Relaxed structures: TiCu3S4

In TiCu3S4, one S atom in 16 was replaced by Cl or Se. All runs used one cell of 32 atoms, in which the atoms and the lattice relaxed.

TiCu3S4 (P-43m), relaxed in SOGGA (VASP):
{"group": "P-43m", "cell": {"a": 5.346}, "sites": [["Cu", "3c", 0, 0.5, 0.5], ["S", "4e", 0.2556, 0.2556, 0.2556], ["Ti", "1b", 0.5, 0.5, 0.5]]}

TiCu3S4 (P-43m), relaxed in HSE06 (our DFT code):
{"group": "P-43m", "cell": {"a": 5.541}, "sites": [["Cu", "3c", 0, 0.5, 0.5], ["S", "4e", 0.2661, 0.2661, 0.2661], ["Ti", "1b", 0.5, 0.5, 0.5]]}

Cl substituting for S in TiCu3S4 (P-43m), 1 in 16, relaxed in r2SCAN (our DFT code):
{"group": "R3m", "cell": {"a": 15.484, "c": 9.467}, "sites": [["Cl", "3a", 0, 0, 0.75], ["Cu", "9b", 0.0831, 0.1663, 0.1654], ["Cu", "9b", 0.1906, 0.0953, 0.8539], ["Cu", "18c", 0.0855, 0.418, 0.1651], ["S", "9b", 0.0003, 0.5001, 0.7572], ["S", "9b", 0.086, 0.172, 0.4109], ["S", "9b", 0.1562, 0.0781, 0.0814], ["S", "18c", 0.0857, 0.4104, 0.4124], ["Ti", "3a", 0, 0, 0.9905], ["Ti", "9b", 0.0021, 0.501, 0.9961]]}

Cl substituting for S in TiCu3S4 (P-43m), 1 in 16, relaxed in PBEsol (our DFT code):
{"group": "R3m", "cell": {"a": 15.253, "c": 9.35}, "sites": [["Cl", "3a", 0, 0, 0.2493], ["Cu", "9b", 0.0832, 0.1664, 0.6658], ["Cu", "9b", 0.1862, 0.0931, 0.3503], ["Cu", "18c", 0.0849, 0.4178, 0.6655], ["S", "9b", 0.0001, 0.5, 0.2549], ["S", "9b", 0.0851, 0.1703, 0.9121], ["S", "9b", 0.1586, 0.0793, 0.5824], ["S", "18c", 0.0847, 0.4119, 0.9132], ["Ti", "3a", 0, 0, 0.4918], ["Ti", "9b", 0.0016, 0.5008, 0.4966]]}

Cl substituting for S in TiCu3S4 (P-43m), 1 in 16, relaxed in SOGGA (VASP):
{"group": "R3m", "cell": {"a": 15.146, "c": 9.324}, "sites": [["Cl", "3a", 0, 0, 0.7493], ["Cu", "9b", 0.0832, 0.1665, 0.1661], ["Cu", "9b", 0.1848, 0.0924, 0.8494], ["Cu", "18c", 0.0845, 0.4178, 0.1659], ["S", "9b", 0.0848, 0.1696, 0.4122], ["S", "9b", 0.1598, 0.0799, 0.0827], ["S", "9b", 0.1667, 0.3334, 0.0875], ["S", "18c", 0.0843, 0.4129, 0.4133], ["Ti", "3a", 0, 0, 0.9924], ["Ti", "9b", 0.0012, 0.5006, 0.9965]]}

Cl substituting for S in TiCu3S4 (P-43m), 1 in 16, relaxed in HSE06 (our DFT code):
{"group": "R3m", "cell": {"a": 15.793, "c": 9.589}, "sites": [["Cl", "3a", 0, 0, 0.7568], ["Cu", "9b", 0.0836, 0.1672, 0.1643], ["Cu", "9b", 0.1925, 0.0963, 0.8558], ["Cu", "18c", 0.0858, 0.4182, 0.1648], ["S", "9b", 0.0881, 0.1763, 0.4084], ["S", "9b", 0.1522, 0.0761, 0.0798], ["S", "9b", 0.1669, 0.3338, 0.0952], ["S", "18c", 0.0877, 0.4079, 0.4106], ["Ti", "3a", 0, 0, 0.9927], ["Ti", "9b", 0.0021, 0.501, 0.9959]]}

Se substituting for S in TiCu3S4 (P-43m), 1 in 16, relaxed in r2SCAN (our DFT code):
{"group": "R3m", "cell": {"a": 15.452, "c": 9.439}, "sites": [["Cu", "9b", 0.0833, 0.1666, 0.1666], ["Cu", "9b", 0.1712, 0.0856, 0.8379], ["Cu", "18c", 0.0842, 0.4171, 0.1666], ["S", "9b", 0.0003, 0.5001, 0.7596], ["S", "9b", 0.0865, 0.173, 0.4134], ["S", "9b", 0.1593, 0.0796, 0.0813], ["S", "18c", 0.0862, 0.412, 0.4135], ["Se", "3a", 0, 0, 0.745], ["Ti", "3a", 0, 0, 0.9996], ["Ti", "9b", 0.0009, 0.5005, 0.9994]]}

Se substituting for S in TiCu3S4 (P-43m), 1 in 16, relaxed in PBEsol (our DFT code):
{"group": "R3m", "cell": {"a": 15.239, "c": 9.305}, "sites": [["Cu", "9b", 0.0832, 0.1664, 0.1667], ["Cu", "9b", 0.1711, 0.0855, 0.8375], ["Cu", "18c", 0.0842, 0.4171, 0.1667], ["S", "9b", 0.0004, 0.5002, 0.7566], ["S", "9b", 0.0854, 0.1708, 0.4148], ["S", "9b", 0.1613, 0.0806, 0.0823], ["S", "18c", 0.0852, 0.4129, 0.4146], ["Se", "3a", 0, 0, 0.7409], ["Ti", "3a", 0, 0, 0.9993], ["Ti", "9b", 0.0011, 0.5005, 0.9996]]}

Se substituting for S in TiCu3S4 (P-43m), 1 in 16, relaxed in SOGGA (VASP):
{"group": "R3m", "cell": {"a": 15.148, "c": 9.259}, "sites": [["Cu", "9b", 0.0832, 0.1664, 0.1667], ["Cu", "9b", 0.1712, 0.0856, 0.8377], ["Cu", "18c", 0.0842, 0.4171, 0.1667], ["S", "9b", 0.0004, 0.5002, 0.7553], ["S", "9b", 0.0849, 0.1699, 0.4151], ["S", "9b", 0.1623, 0.0811, 0.0829], ["S", "18c", 0.0847, 0.4135, 0.4149], ["Se", "3a", 0, 0, 0.7394], ["Ti", "3a", 0, 0, 0.9993], ["Ti", "9b", 0.001, 0.5005, 0.9995]]}

Se substituting for S in TiCu3S4 (P-43m), 1 in 16, relaxed in HSE06 (our DFT code):
{"group": "R3m", "cell": {"a": 15.7, "c": 9.612}, "sites": [["Cu", "9b", 0.0834, 0.1667, 0.167], ["Cu", "9b", 0.1719, 0.0859, 0.8385], ["Cu", "18c", 0.084, 0.417, 0.1666], ["S", "9b", 0.0007, 0.5003, 0.7655], ["S", "9b", 0.0886, 0.1772, 0.4118], ["S", "9b", 0.1552, 0.0776, 0.0793], ["S", "18c", 0.0883, 0.4103, 0.4107], ["Se", "3a", 0, 0, 0.7524], ["Ti", "3a", 0, 0, 0.0008], ["Ti", "9b", 0.0009, 0.5004, 0.999]]}
